Relaxed structures from a DFT study of the aqueous cleavage of the B-N bond of B(OH)2-NHSiH3 (a cluster model of SiBN) by OH⁻; 3 further explicit waters

They can include metastable forms and fragments. Learned potentials proposed many of the starting structures.

The reactants' complex (1 B, 13 H, 1 N, 6 O and 1 Si atoms, charge -1, singlet), relaxed in B3LYP-D4 in a continuum of water:
22
pbc="F F F"
O -0.764 -0.036 0.414
B 0.16 0.162 -0.546
O 1.482 -0.297 -0.433
N -0.114 0.869 -1.788
Si 0.998 1.171 -3.07
O 1.768 -1.623 2.11
O -0.767 -2.533 1.311
O -3.18 0.903 0.025
O 0.167 0.575 2.823
H 1.375 -0.822 2.524
H 1.639 -0.761 0.416
H -1.066 1.211 -1.901
H 1.539 -0.08 -3.667
H 0.281 1.924 -4.131
H 2.17 1.978 -2.634
H 0.97 -2.149 1.881
H -0.808 -1.603 0.93
H -0.801 -3.122 0.543
H -3.167 1.815 0.349
H -2.24 0.563 0.172
H -0.208 0.399 1.906
H 0.567 1.455 2.767

The products' complex (1 B, 13 H, 1 N, 6 O and 1 Si atoms, charge -1, singlet), relaxed in B3LYP-D4 in a continuum of water:
22
pbc="F F F"
O 0.514 -0.378 -1.964
B -0.664 0.312 -1.701
O -1.507 0.363 -2.826
N 2.306 -0.517 0.211
Si 2.262 -2.052 1.019
O -0.99 0.866 -0.526
O -1.88 -0.93 1.274
O 0.639 1.751 1.347
O -3.277 2.185 -0.437
H 1.121 -0.43 -1.182
H -2.318 0.852 -2.627
H 1.912 0.283 0.723
H 2.72 -3.094 0.068
H 0.857 -2.315 1.417
H 3.107 -2.145 2.243
H 3.205 -0.242 -0.189
H -1.118 -1.483 1.503
H -1.526 -0.287 0.601
H 0.036 1.433 0.607
H 0.951 2.621 1.061
H -2.411 1.673 -0.465
H -3.938 1.535 -0.158

An intermediate (1 B, 13 H, 1 N, 6 O and 1 Si atoms, charge -1, singlet), relaxed in B3LYP-D4 in a continuum of water:
22
pbc="F F F"
O -1.416 1.167 -0.088
B 0.017 1.223 0.342
O 0.257 2.517 1.029
N 0.282 -0.029 1.207
Si 1.89 -0.456 1.665
O 0.96 -1.121 -2.302
O 0.962 1.169 -0.798
O -0.637 -2.283 -0.244
O -2.776 -0.793 -1.305
H -1.693 2.032 -0.421
H -0.353 2.62 1.772
H -0.373 -0.079 1.99
H 1.822 -1.428 2.79
H 2.742 0.684 2.115
H 2.612 -1.107 0.541
H 0.987 -0.259 -1.818
H 0.962 2.008 -1.279
H 0.441 -1.685 -1.69
H -0.312 -1.506 0.292
H -1.466 -1.939 -0.644
H -2.269 -0.035 -0.897
H -2.639 -0.7 -2.259

An intermediate (1 B, 13 H, 1 N, 6 O and 1 Si atoms, charge -1, singlet), relaxed in B3LYP-D4 in a continuum of water:
22
pbc="F F F"
O 1.005 0.223 -2.796
B 0.362 0.417 -1.508
O 0.632 1.747 -1.046
N 1.147 -0.656 -0.423
Si 0.529 -2.334 -0.481
O -1.02 -0.014 -1.548
O -0.526 2.183 1.344
O 0.922 0.311 2.328
O -2.488 0.648 0.748
H 0.622 -0.526 -3.271
H 0.205 1.958 -0.173
H 2.15 -0.613 -0.635
H 1.521 -3.218 0.177
H 0.367 -2.735 -1.893
H -0.746 -2.379 0.26
H -1.524 0.195 -0.732
H -1.757 1.301 1.053
H -0.658 3.027 1.797
H 0.338 1.098 2.024
H 0.329 -0.266 2.831
H -2.472 -0.073 1.394
H 1.061 -0.295 0.551
